Relaxed structures from a DFT study of these cases:
- the reaction OH* + BuSH → SBu* + H2O (BuSH = butanethiol) on a disordered RuO2 layer on Ru(0001), with 3.8 OH per nm² (a model of ruthenium's native oxide)
- the reaction BuSH → SBu* + H* (by S-H scission; BuSH = butanethiol) on a disordered RuO2 layer on Ru(0001), with 3.8 OH per nm² (a model of ruthenium's native oxide)
- butanethiol adsorbed on a disordered RuO2 layer on Ru(0001), with 3.8 OH per nm² (a model of ruthenium's native oxide)

They can include metastable forms and reference structures, such as a clean host or a free molecule. Learned potentials proposed many of the starting structures, and made any amorphous part.

A slab (C4H14O34Ru91S, net moment 2 μB), relaxed in r2SCAN+rVV10 with the first 25 atoms held:
144
Lattice="13.485 0 0 -6.7425 11.6784 0 0 0 30" pbc="T T F"
Ru 1.348 0.779 6
Ru 4.045 0.779 6
Ru 6.742 0.779 6
Ru 9.439 0.779 6
Ru 12.136 0.779 6
Ru 0 3.114 6
Ru 2.697 3.114 6
Ru 5.394 3.114 6
Ru 8.091 3.114 6
Ru 10.788 3.114 6
Ru -1.349 5.45 6
Ru 1.348 5.45 6
Ru 4.045 5.45 6
Ru 6.742 5.45 6
Ru 9.439 5.45 6
Ru -2.697 7.786 6
Ru 0 7.786 6
Ru 2.697 7.786 6
Ru 5.394 7.786 6
Ru 8.091 7.786 6
Ru -4.046 10.121 6
Ru -1.349 10.121 6
Ru 1.348 10.121 6
Ru 4.045 10.121 6
Ru 6.742 10.121 6
Ru 5.38 1.563 8.049
Ru 1.35 3.892 8.04
Ru 6.739 3.878 8.046
Ru 9.434 3.884 8.001
Ru -2.678 6.227 8.024
Ru -0.02 6.238 8.036
Ru 2.724 6.231 8.049
Ru 8.087 6.25 8.034
Ru -4.047 8.551 8.048
Ru -1.355 8.566 8.046
Ru 1.351 8.564 8.036
Ru 6.74 8.558 8.024
Ru -5.377 10.916 8.042
Ru -2.709 10.904 8.045
Ru -0.004 10.882 8.037
Ru 0.005 1.54 8.072
Ru 10.783 1.546 8.063
Ru 2.672 1.576 8.087
Ru 8.094 1.556 8.053
Ru -1.358 3.894 8.053
Ru 4.043 3.889 8.058
Ru 5.392 6.229 8.056
Ru 4.075 8.59 8.08
Ru 2.705 10.892 8.1
Ru 5.389 10.918 8.074
Ru 9.441 5.406 10.022
Ru 1.337 5.519 10.031
Ru 6.664 0.73 10.099
Ru 5.453 3.066 10.131
Ru 8.07 3.089 10.078
Ru 10.726 3.086 10.051
Ru -0.034 3.182 10.078
Ru 6.771 5.413 10.066
Ru -2.705 7.736 10.093
Ru -0.027 7.796 10.105
Ru 2.765 7.784 10.101
Ru 8.146 7.786 10.139
Ru 1.244 10.026 10.135
Ru -3.986 10.069 10.112
Ru -1.305 10.106 10.128
Ru 6.811 10.239 10.064
Ru 1.319 0.821 10.208
Ru 9.443 0.844 10.186
Ru 12.163 0.82 10.185
Ru 4.02 0.886 10.151
Ru 2.608 3.181 10.199
Ru -1.317 5.443 10.184
Ru 4.097 5.438 10.15
Ru 5.405 7.695 10.178
Ru 4.232 10.066 10.282
O 2.581 10.765 11.396
O -0.688 4.24 11.784
O -2.795 9.821 11.839
O 9.514 5.061 11.938
O 6.381 0.365 12.016
O 6.89 5.128 12.026
O 1.124 6.079 11.984
O 3.997 1.317 12.059
O 9.058 2.218 12.081
O 2.17 3.437 12.141
O 2.956 7.917 12.074
O 1.294 0.992 12.246
O 11.888 1.156 12.219
O 5.529 7.464 12.158
O 8.358 7.635 12.191
O 5.033 10.001 12.227
Ru 7.084 2.066 12.324
Ru 6.763 8.954 12.256
O 4.094 5.251 12.36
Ru 6.487 11.389 12.378
Ru -3.919 11.491 12.382
Ru 4.045 3.223 12.523
Ru -3.074 7.986 12.65
Ru 1.664 9.325 12.647
Ru -2.18 5.479 12.736
Ru -0.332 7.479 12.687
Ru -0.864 10.29 12.811
O -5.437 10.269 12.901
Ru 0.783 4.543 13.148
O 5.877 3.101 13.189
Ru 8.23 5.838 13.241
Ru 2.598 6.407 13.249
Ru 5.759 5.981 13.335
O 11.01 3.825 13.707
O -1.521 8.603 13.652
O -0.574 5.838 13.818
O -3.451 6.487 13.85
O 1.261 7.799 13.821
O 0.734 10.476 13.799
Ru 11.992 2.096 13.888
Ru 9.356 2.745 13.929
O -2.478 11.153 13.87
O 0.071 2.986 13.999
H 4.491 0.361 14.224
H 7.92 0.538 14.198
O 7.759 1.505 14.216
O 8.297 4.178 14.229
O 12.851 0.267 14.379
O 4.228 6.835 14.431
O 7.077 6.679 14.529
O 2.081 5.001 14.678
S 4.03 2.624 14.827
H 5.436 11.393 14.8
O 10.541 1.807 15.033
H 2.094 0.217 15.103
H 1.636 2.602 15.154
H 1.538 5.445 15.348
H 4.125 6.455 15.312
C 2.495 2.238 15.708
C 2.326 0.759 16.026
H 7.383 10.259 16.258
H 3.257 0.334 16.415
H 2.57 2.824 16.631
H 0.294 1.035 16.663
C 1.195 0.527 17.022
C -5.834 10.722 17.211
H -4.955 10.196 17.592
H 6.832 10.556 17.913
H 1.455 0.987 17.982

A slab (C4H14O34Ru91S, net moment 2 μB), relaxed in r2SCAN+rVV10 with the first 25 atoms held:
144
Lattice="13.485 0 0 -6.7425 11.6784 0 0 0 30" pbc="T T F"
Ru 1.348 0.779 6
Ru 4.045 0.779 6
Ru 6.742 0.779 6
Ru 9.44 0.779 6
Ru 12.136 0.779 6
Ru 0 3.114 6
Ru 2.697 3.114 6
Ru 5.394 3.114 6
Ru 8.091 3.114 6
Ru 10.788 3.114 6
Ru -1.348 5.45 6
Ru 1.348 5.45 6
Ru 4.045 5.45 6
Ru 6.742 5.45 6
Ru 9.44 5.45 6
Ru -2.697 7.786 6
Ru 0 7.786 6
Ru 2.697 7.786 6
Ru 5.394 7.786 6
Ru 8.091 7.786 6
Ru -4.045 10.121 6
Ru -1.348 10.121 6
Ru 1.348 10.121 6
Ru 4.045 10.121 6
Ru 6.742 10.121 6
Ru 5.381 1.562 8.048
Ru 1.35 3.893 8.041
Ru 6.741 3.879 8.046
Ru 9.435 3.885 8.002
Ru -2.679 6.227 8.024
Ru -0.021 6.238 8.037
Ru 8.087 6.25 8.034
Ru -4.047 8.551 8.046
Ru -1.354 8.567 8.046
Ru 1.352 8.563 8.037
Ru 6.739 8.559 8.022
Ru -5.376 10.916 8.04
Ru -2.709 10.903 8.043
Ru -0.004 10.881 8.038
Ru 0.004 1.54 8.073
Ru 10.782 1.547 8.064
Ru 2.67 1.575 8.087
Ru 8.094 1.556 8.054
Ru -1.358 3.894 8.054
Ru 4.044 3.889 8.059
Ru 2.724 6.232 8.05
Ru 5.392 6.227 8.055
Ru 4.072 8.591 8.08
Ru 2.704 10.892 8.1
Ru 5.388 10.919 8.074
Ru 9.439 5.406 10.025
Ru 1.336 5.519 10.032
Ru 6.662 0.728 10.1
Ru 4.021 0.888 10.148
Ru 5.454 3.065 10.128
Ru 8.073 3.091 10.08
Ru 10.723 3.085 10.053
Ru -0.036 3.182 10.081
Ru 6.771 5.416 10.068
Ru -2.705 7.737 10.092
Ru -0.027 7.795 10.106
Ru 2.764 7.783 10.107
Ru 8.146 7.79 10.135
Ru 1.244 10.026 10.135
Ru -3.987 10.069 10.109
Ru -1.304 10.106 10.13
Ru 6.812 10.239 10.061
Ru 1.312 0.823 10.215
Ru 9.442 0.841 10.187
Ru 12.158 0.825 10.185
Ru 2.605 3.181 10.198
Ru -1.316 5.443 10.185
Ru 4.097 5.439 10.152
Ru 5.406 7.7 10.168
Ru 4.229 10.067 10.282
O 2.577 10.763 11.4
O -0.7 4.239 11.785
O -2.787 9.83 11.84
O 9.499 5.068 11.944
O 6.379 0.37 12.02
O 6.883 5.164 12.027
O 1.127 6.065 11.989
O 3.998 1.328 12.053
O 9.071 2.24 12.091
O 2.179 3.441 12.144
O 5.532 7.483 12.145
O 2.951 7.917 12.09
O 1.293 1.007 12.244
O 11.89 1.162 12.222
O 8.365 7.649 12.186
O 5.04 10.004 12.222
Ru 7.099 2.066 12.322
Ru 6.776 8.967 12.255
O 4.094 5.264 12.362
Ru 6.489 11.398 12.369
Ru -3.916 11.497 12.367
Ru 4.062 3.239 12.506
Ru -3.072 7.994 12.645
Ru -2.19 5.486 12.729
Ru -0.334 7.473 12.688
Ru 1.653 9.324 12.65
Ru -0.866 10.296 12.815
O -5.429 10.283 12.91
O 5.9 3.122 13.168
Ru 0.776 4.536 13.156
Ru 8.219 5.861 13.245
Ru 5.744 6.017 13.335
Ru 2.59 6.397 13.259
O 11.006 3.838 13.711
O -1.518 8.606 13.651
O -0.582 5.833 13.813
O -3.455 6.499 13.846
O 1.252 7.798 13.828
O 0.731 10.479 13.803
Ru 11.981 2.098 13.904
Ru 9.351 2.778 13.942
O -2.49 11.183 13.88
O 0.064 2.983 14.027
H 4.515 0.401 14.178
H 7.937 0.551 14.211
O 7.766 1.516 14.216
O 8.291 4.209 14.247
O 12.764 0.236 14.356
H 2.057 1.326 14.513
O 7.073 6.749 14.509
O 4.201 6.799 14.46
H 4.319 7.743 14.631
O 2.099 4.951 14.656
S 4.023 2.653 14.786
H 0.037 0.27 14.956
O 10.539 1.852 15.053
C 2.495 1.874 15.355
H 1.631 5.391 15.381
H 1.78 2.649 15.63
H -5.265 11.037 15.924
H 3.678 0.337 16.316
C 2.791 0.94 16.527
C 1.62 0.001 16.804
H 0.701 0.586 16.943
H 3.018 1.533 17.418
H -3.989 10.194 17.894
C -4.89 10.796 18.022
H -5.727 10.117 18.186
H -4.765 11.401 18.923

A slab (C4H14O34Ru91S, net moment 5.7 μB), relaxed in r2SCAN+rVV10 with the first 25 atoms held:
144
Lattice="13.485 0 0 -6.7425 11.6784 0 0 0 30" pbc="T T F"
Ru 1.348 0.779 6
Ru 4.045 0.779 6
Ru 6.742 0.779 6
Ru 9.439 0.779 6
Ru 12.136 0.779 6
Ru 0 3.114 6
Ru 2.697 3.114 6
Ru 5.394 3.114 6
Ru 8.091 3.114 6
Ru 10.788 3.114 6
Ru -1.349 5.45 6
Ru 1.348 5.45 6
Ru 4.045 5.45 6
Ru 6.742 5.45 6
Ru 9.439 5.45 6
Ru -2.697 7.786 6
Ru 0 7.786 6
Ru 2.697 7.786 6
Ru 5.394 7.786 6
Ru 8.091 7.786 6
Ru -4.046 10.121 6
Ru -1.349 10.121 6
Ru 1.348 10.121 6
Ru 4.045 10.121 6
Ru 6.742 10.121 6
Ru 5.382 1.56 8.035
Ru -1.361 3.892 8.048
Ru 1.347 3.891 8.021
Ru 6.734 3.884 8.045
Ru 9.433 3.879 8.016
Ru -2.678 6.236 8.021
Ru -0.021 6.243 8.028
Ru 2.73 6.238 8.046
Ru 8.079 6.248 8.045
Ru 1.358 8.565 8.024
Ru 6.742 8.558 8.027
Ru -5.382 10.899 8.048
Ru -2.699 10.903 8.039
Ru -0.002 10.895 8.044
Ru 0.004 1.54 8.063
Ru 8.1 1.545 8.061
Ru 10.783 1.539 8.072
Ru 2.674 1.573 8.063
Ru 4.033 3.895 8.052
Ru 5.4 6.226 8.06
Ru -4.043 8.555 8.082
Ru -1.358 8.564 8.054
Ru 4.078 8.587 8.089
Ru 2.718 10.892 8.096
Ru 5.397 10.908 8.088
Ru 9.448 5.436 10.018
Ru 1.338 5.516 10.014
Ru 1.359 0.751 10.13
Ru 4.02 0.822 10.086
Ru 6.68 0.758 10.102
Ru 5.432 3.072 10.109
Ru 8.082 3.051 10.103
Ru 10.749 3.088 10.052
Ru -0.035 3.186 10.062
Ru -1.309 5.43 10.144
Ru 4.081 5.426 10.144
Ru 6.769 5.381 10.085
Ru -2.669 7.729 10.147
Ru -0.005 7.801 10.097
Ru 2.766 7.783 10.11
Ru 1.253 10.033 10.121
Ru -3.958 10.119 10.128
Ru -1.301 10.152 10.105
Ru 6.811 10.198 10.096
Ru 12.181 0.823 10.182
Ru 9.426 0.851 10.199
Ru 2.617 3.155 10.165
Ru 5.407 7.689 10.2
Ru 8.132 7.765 10.154
Ru 4.229 10.058 10.3
O 2.587 10.773 11.375
O -0.694 4.218 11.748
O 8.791 2.21 11.943
O 9.457 5.141 11.918
O 6.473 0.687 12.021
O 1.109 6.033 11.964
O -3.15 10.108 12.019
O 3.966 1.192 12.069
O 2.105 3.345 12.074
O 6.924 4.818 12.082
O 2.946 7.887 12.08
O 1.341 0.775 12.162
O 11.876 1.128 12.183
O 5.553 7.405 12.172
O 8.282 7.633 12.199
O 3.982 5.211 12.304
Ru 6.706 8.926 12.306
O 4.981 9.985 12.255
Ru 6.679 2.665 12.394
Ru 6.473 11.349 12.438
Ru 3.995 3.139 12.487
Ru -0.345 7.46 12.594
Ru -3.226 8.168 12.624
Ru 1.638 9.319 12.6
Ru -2.25 5.516 12.697
Ru -0.922 10.445 12.688
Ru 2.896 0.077 13.128
Ru 0.731 4.507 13.132
Ru 2.558 6.376 13.231
O -5.631 10.179 13.182
Ru 5.675 5.766 13.292
Ru 8.181 5.826 13.251
O 10.885 3.713 13.379
O -1.532 8.691 13.43
O 5.488 3.637 13.635
O 0.676 10.543 13.646
Ru 11.925 2.088 13.816
Ru 9.168 2.782 13.76
O -0.617 5.832 13.752
O -3.477 6.596 13.773
O 1.199 7.792 13.761
H 7.577 0.814 13.975
O -0.015 2.993 14.038
O -2.218 11.117 14.148
O 7.462 1.763 14.183
O 12.748 0.289 14.401
S 2.903 2.047 14.413
O 8.345 4.268 14.362
O 4.211 6.718 14.395
O 6.928 6.605 14.471
H 4.949 0.138 14.661
O 2.044 4.96 14.659
O 10.377 1.847 14.843
H 5.315 11.413 14.788
H 5.157 1.903 15.276
H 1.512 5.392 15.343
H 4.114 6.369 15.288
C 4.159 1.952 15.728
H 4.113 4.078 15.961
H 3.96 1.049 16.313
H 6.87 2.828 16.352
H 6.519 4.538 16.526
C 4.061 3.197 16.607
H 3.077 3.211 17.083
C 6.539 3.585 17.063
C 5.172 3.263 17.655
H 7.297 3.662 17.844
H 5.21 2.317 18.207
H 4.901 4.029 18.388

A slab (C4H14O34Ru91S, net moment 5.7 μB), relaxed in r2SCAN+rVV10 with the first 25 atoms held:
144
Lattice="13.485 0 0 -6.7425 11.6784 0 0 0 30" pbc="T T F"
Ru 1.348 0.779 6
Ru 4.045 0.779 6
Ru 6.742 0.779 6
Ru 9.44 0.779 6
Ru 12.136 0.779 6
Ru 0 3.114 6
Ru 2.697 3.114 6
Ru 5.394 3.114 6
Ru 8.091 3.114 6
Ru 10.788 3.114 6
Ru -1.348 5.45 6
Ru 1.348 5.45 6
Ru 4.045 5.45 6
Ru 6.742 5.45 6
Ru 9.44 5.45 6
Ru -2.697 7.786 6
Ru 0 7.786 6
Ru 2.697 7.786 6
Ru 5.394 7.786 6
Ru 8.091 7.786 6
Ru -4.045 10.121 6
Ru -1.348 10.121 6
Ru 1.348 10.121 6
Ru 4.045 10.121 6
Ru 6.742 10.121 6
Ru 5.382 1.56 8.034
Ru -1.36 3.893 8.048
Ru 1.347 3.888 8.021
Ru 6.735 3.883 8.045
Ru 9.433 3.879 8.015
Ru -2.679 6.236 8.02
Ru -0.022 6.243 8.028
Ru 2.73 6.24 8.047
Ru 8.079 6.247 8.044
Ru 1.358 8.565 8.025
Ru 6.742 8.559 8.028
Ru -5.386 10.901 8.043
Ru -2.698 10.904 8.041
Ru -0.004 10.895 8.045
Ru 0.003 1.543 8.065
Ru 8.101 1.545 8.061
Ru 10.782 1.54 8.071
Ru 2.677 1.572 8.064
Ru 4.034 3.895 8.052
Ru 5.4 6.226 8.06
Ru -4.043 8.554 8.075
Ru -1.355 8.565 8.055
Ru 4.077 8.586 8.091
Ru 2.718 10.893 8.097
Ru 5.395 10.908 8.089
Ru 9.448 5.436 10.019
Ru 1.338 5.511 10.013
Ru 1.356 0.755 10.125
Ru 4.024 0.82 10.092
Ru 6.681 0.757 10.102
Ru 8.083 3.049 10.104
Ru 5.429 3.071 10.109
Ru 10.75 3.088 10.051
Ru -0.037 3.186 10.066
Ru -1.31 5.433 10.146
Ru 4.082 5.424 10.143
Ru 6.771 5.38 10.084
Ru -2.666 7.732 10.139
Ru -0.004 7.8 10.101
Ru 2.77 7.779 10.122
Ru 8.137 7.766 10.148
Ru 1.253 10.034 10.12
Ru -3.971 10.115 10.113
Ru -1.305 10.148 10.111
Ru 6.81 10.203 10.097
Ru 12.176 0.824 10.181
Ru 9.427 0.851 10.199
Ru 2.62 3.154 10.168
Ru 5.411 7.69 10.198
Ru 4.229 10.052 10.302
O 2.595 10.769 11.371
O -0.715 4.224 11.754
O 9.466 5.143 11.922
O 6.483 0.691 12.025
O 8.796 2.221 11.951
O 1.116 6.018 11.965
O -3.183 10.086 11.997
O 3.974 1.16 12.074
O 2.106 3.337 12.079
O 6.94 4.814 12.078
O 2.968 7.858 12.096
O 1.321 0.775 12.159
O 11.858 1.134 12.185
O 5.571 7.404 12.169
O 8.301 7.64 12.193
O 3.988 5.184 12.299
Ru 6.731 8.93 12.306
O 4.983 9.966 12.272
Ru 6.696 2.662 12.39
Ru 6.449 11.355 12.442
Ru 3.993 3.1 12.486
Ru -0.326 7.456 12.601
Ru -3.21 8.156 12.614
Ru 1.658 9.295 12.584
Ru -2.243 5.518 12.705
Ru -0.901 10.484 12.707
Ru 2.848 0.027 13.097
Ru 0.729 4.499 13.136
Ru 2.563 6.34 13.235
O -5.628 10.215 13.193
Ru 5.677 5.76 13.272
Ru 8.185 5.832 13.25
O 10.885 3.732 13.418
O -1.516 8.705 13.426
O 5.488 3.616 13.608
O 0.704 10.533 13.628
Ru 11.914 2.093 13.823
Ru 9.166 2.794 13.776
O -0.61 5.835 13.758
O -3.472 6.6 13.781
O 1.218 7.782 13.766
H 7.557 0.833 14.018
O -0.012 2.979 14.042
O -2.215 11.124 14.14
O 7.462 1.79 14.191
O 12.724 0.287 14.405
S 2.92 1.987 14.408
O 8.332 4.278 14.372
O 4.197 6.629 14.429
O 6.92 6.642 14.441
O 2.087 4.878 14.617
H 4.419 7.559 14.569
H -2.346 10.347 14.704
H 5.279 11.425 14.791
O 10.368 1.842 14.851
H 5.162 1.605 15.15
H 1.651 5.284 15.38
C 4.232 1.863 15.656
H 4.277 4.017 15.69
H 3.963 1.04 16.322
H 6.505 3.102 16.365
C 4.367 3.19 16.398
H 5.896 5.443 16.954
H 3.546 3.306 17.114
C 5.718 3.294 17.101
C 5.924 4.668 17.723
H 5.802 2.512 17.865
H 6.89 4.735 18.227
H 5.146 4.894 18.457

A slab (C4H16O35Ru91S, net moment 4 μB), relaxed in r2SCAN+rVV10 with the first 25 atoms held:
147
Lattice="13.485 0 0 -6.7425 11.6784 0 0 0 30" pbc="T T F"
Ru 1.348 0.779 6
Ru 4.045 0.779 6
Ru 6.742 0.779 6
Ru 9.44 0.779 6
Ru 12.136 0.779 6
Ru 0 3.114 6
Ru 2.697 3.114 6
Ru 5.394 3.114 6
Ru 8.091 3.114 6
Ru 10.788 3.114 6
Ru -1.348 5.45 6
Ru 1.348 5.45 6
Ru 4.045 5.45 6
Ru 6.742 5.45 6
Ru 9.44 5.45 6
Ru -2.697 7.786 6
Ru 0 7.786 6
Ru 2.697 7.786 6
Ru 5.394 7.786 6
Ru 8.091 7.786 6
Ru -4.045 10.121 6
Ru -1.348 10.121 6
Ru 1.348 10.121 6
Ru 4.045 10.121 6
Ru 6.742 10.121 6
Ru 5.384 1.561 8.03
Ru 1.337 3.899 8.026
Ru 4.034 3.902 8.039
Ru 9.433 3.879 8.013
Ru -2.68 6.225 8.022
Ru -0.019 6.243 8.032
Ru -4.043 8.544 8.041
Ru -1.349 8.566 8.046
Ru 1.357 8.572 8.046
Ru 6.744 8.559 8.016
Ru -5.375 10.917 8.034
Ru -2.702 10.892 8.033
Ru 0.005 1.54 8.068
Ru 8.098 1.548 8.063
Ru 10.782 1.545 8.073
Ru 2.667 1.567 8.073
Ru -1.36 3.897 8.059
Ru 6.744 3.881 8.06
Ru 2.73 6.239 8.054
Ru 5.411 6.209 8.074
Ru 8.074 6.237 8.054
Ru 4.071 8.589 8.069
Ru 0.006 10.89 8.066
Ru 2.713 10.888 8.101
Ru 5.393 10.914 8.067
Ru 9.439 5.419 10.035
Ru 1.345 5.529 10.028
Ru 6.682 0.756 10.104
Ru 4.032 0.868 10.101
Ru 5.385 3.089 10.106
Ru 8.091 3.058 10.11
Ru 10.741 3.093 10.059
Ru -0.033 3.189 10.077
Ru 2.6 3.17 10.137
Ru 6.774 5.357 10.145
Ru -2.691 7.735 10.088
Ru 5.43 7.696 10.144
Ru -0.013 7.8 10.112
Ru 2.777 7.793 10.112
Ru 8.166 7.778 10.125
Ru -3.983 10.063 10.1
Ru -1.306 10.135 10.138
Ru 6.826 10.25 10.058
Ru 1.307 0.834 10.218
Ru 9.431 0.85 10.197
Ru 12.164 0.81 10.181
Ru -1.303 5.444 10.174
Ru 4.103 5.455 10.16
Ru 1.247 10.023 10.181
Ru 4.257 10.051 10.281
O 2.618 10.784 11.385
O -0.598 4.281 11.774
O -2.773 9.868 11.824
O 8.871 2.18 11.946
O 6.568 0.582 12.02
O 3.979 1.318 11.976
O 9.507 5.112 11.952
O 1.188 6.096 11.995
O 5.704 7.387 12.046
O 2.232 3.481 12.105
O 8.454 7.642 12.124
O 2.981 7.971 12.081
O 11.89 1.103 12.203
Ru 6.835 8.922 12.235
O 5.094 9.943 12.216
O 1.29 1.023 12.252
Ru 4.103 3.281 12.34
O 6.887 4.791 12.28
Ru -3.922 11.513 12.348
Ru 6.844 2.482 12.449
O 4.152 5.297 12.4
Ru 6.528 11.36 12.377
Ru -3.012 8.025 12.632
Ru -2.146 5.504 12.719
Ru -0.276 7.519 12.657
Ru -0.858 10.428 12.734
Ru 1.73 9.434 12.78
O -5.397 10.259 12.914
Ru 0.851 4.56 13.157
Ru 2.653 6.451 13.249
O 10.988 3.678 13.314
Ru 8.255 5.854 13.258
Ru 5.797 5.974 13.476
O 5.323 2.745 13.551
O -1.444 8.707 13.58
Ru 12.064 2.096 13.812
Ru 9.305 2.776 13.768
O -0.541 5.847 13.792
O -3.395 6.532 13.83
O 1.27 7.845 13.835
O 0.645 10.62 13.813
O -2.447 11.264 13.853
O 0.113 3.026 14.04
H 4.562 0.485 14.106
H 7.686 0.762 14.075
O 7.631 1.732 14.22
O 8.427 4.277 14.347
O 7.142 7.031 14.327
O 12.907 0.299 14.382
O 4.289 6.947 14.462
S 3.411 10.068 14.479
O 2.261 4.919 14.609
H 3.947 8.831 14.686
H 5.443 11.428 14.726
O 10.536 1.907 14.883
H 6.377 4.154 15.016
O 5.665 4.812 14.984
H 4.246 6.44 15.29
H 1.815 5.258 15.398
H 0.726 9.253 15.75
H 2.643 7.604 16.037
H 2.12 11.339 15.95
C 2.547 10.343 16.076
H 0.297 6.832 16.247
C 1.494 9.341 16.519
H 3.358 10.427 16.804
C 2.035 7.964 16.871
C 0.918 6.963 17.138
H 1.313 5.989 17.442
H 1.005 9.775 17.399
H 2.702 8.035 17.738
H 0.264 7.304 17.943

A slab (H6O35Ru91, net moment 3.9 μB), relaxed in r2SCAN+rVV10 with the first 25 atoms held:
132
Lattice="13.485 0 0 -6.7425 11.6784 0 0 0 30" pbc="T T F"
Ru 1.348 0.779 6
Ru 4.045 0.779 6
Ru 6.742 0.779 6
Ru 9.44 0.779 6
Ru 12.136 0.779 6
Ru 0 3.114 6
Ru 2.697 3.114 6
Ru 5.394 3.114 6
Ru 8.091 3.114 6
Ru 10.788 3.114 6
Ru -1.348 5.45 6
Ru 1.348 5.45 6
Ru 4.045 5.45 6
Ru 6.742 5.45 6
Ru 9.44 5.45 6
Ru -2.697 7.786 6
Ru 0 7.786 6
Ru 2.697 7.786 6
Ru 5.394 7.786 6
Ru 8.091 7.786 6
Ru -4.045 10.121 6
Ru -1.348 10.121 6
Ru 1.348 10.121 6
Ru 4.045 10.121 6
Ru 6.742 10.121 6
Ru 5.386 1.56 8.03
Ru 1.338 3.899 8.026
Ru 4.035 3.902 8.041
Ru 9.433 3.879 8.013
Ru -2.68 6.225 8.022
Ru -0.018 6.244 8.035
Ru -4.043 8.545 8.041
Ru 1.354 8.567 8.037
Ru 6.744 8.559 8.016
Ru -5.373 10.916 8.037
Ru -2.7 10.89 8.038
Ru 0.005 1.538 8.068
Ru 8.098 1.547 8.066
Ru 10.782 1.544 8.072
Ru 2.667 1.565 8.072
Ru -1.359 3.895 8.058
Ru 6.745 3.881 8.061
Ru 2.73 6.236 8.054
Ru 5.411 6.208 8.075
Ru 8.074 6.237 8.054
Ru -1.346 8.569 8.05
Ru 4.073 8.59 8.067
Ru -0.001 10.894 8.06
Ru 2.714 10.888 8.102
Ru 5.393 10.913 8.069
Ru 9.44 5.42 10.034
Ru 1.346 5.528 10.029
Ru 6.684 0.754 10.113
Ru 4.034 0.87 10.102
Ru 5.386 3.088 10.106
Ru 8.094 3.058 10.113
Ru 10.742 3.092 10.057
Ru -0.031 3.188 10.075
Ru 2.603 3.169 10.136
Ru 6.774 5.359 10.147
Ru -2.688 7.737 10.087
Ru 5.431 7.696 10.145
Ru -0.015 7.798 10.113
Ru 2.777 7.793 10.101
Ru 8.167 7.781 10.126
Ru 1.251 10.029 10.147
Ru -3.988 10.064 10.104
Ru 6.825 10.252 10.062
Ru 1.31 0.831 10.218
Ru 12.166 0.811 10.182
Ru 9.433 0.851 10.201
Ru -1.302 5.441 10.168
Ru 4.103 5.455 10.16
Ru -1.3 10.129 10.156
Ru 4.257 10.05 10.284
O 2.611 10.768 11.383
O -0.59 4.279 11.769
O -2.726 9.886 11.819
O 8.878 2.185 11.95
O 6.576 0.574 12.037
O 3.988 1.311 11.978
O 9.506 5.119 11.952
O 1.193 6.093 11.997
O 5.701 7.388 12.045
O 2.242 3.472 12.104
O 8.459 7.658 12.123
O 2.994 7.962 12.074
O 11.892 1.107 12.203
Ru 6.824 8.925 12.242
O 5.081 9.958 12.234
O 1.294 1.016 12.252
Ru 4.114 3.273 12.343
O 6.885 4.799 12.286
Ru -3.916 11.508 12.348
O 4.159 5.29 12.4
Ru 6.524 11.359 12.378
Ru 6.852 2.473 12.457
Ru -2.992 8.041 12.63
Ru -2.149 5.51 12.709
Ru -0.272 7.497 12.679
Ru 1.695 9.373 12.666
Ru -0.804 10.443 12.786
O -5.4 10.261 12.911
Ru 0.862 4.556 13.152
O 10.994 3.68 13.302
Ru 8.252 5.868 13.255
Ru 2.669 6.452 13.253
Ru 5.792 5.986 13.485
O 5.333 2.748 13.558
O -1.429 8.708 13.59
Ru 12.063 2.098 13.813
Ru 9.31 2.791 13.771
O -0.54 5.835 13.787
O -3.389 6.545 13.818
O 1.304 7.833 13.82
O 0.769 10.565 13.791
O -2.447 11.258 13.86
O 0.115 3.023 14.029
H 4.54 0.473 14.148
H 7.739 0.775 14.122
O 7.645 1.745 14.229
O 8.434 4.295 14.342
O 7.139 7.052 14.318
O 12.901 0.299 14.383
O 4.282 6.989 14.422
O 2.274 4.913 14.599
H 5.492 11.431 14.819
O 10.541 1.921 14.881
H 6.386 4.177 15.024
O 5.664 4.825 14.987
H 4.228 6.597 15.306
H 1.847 5.231 15.405
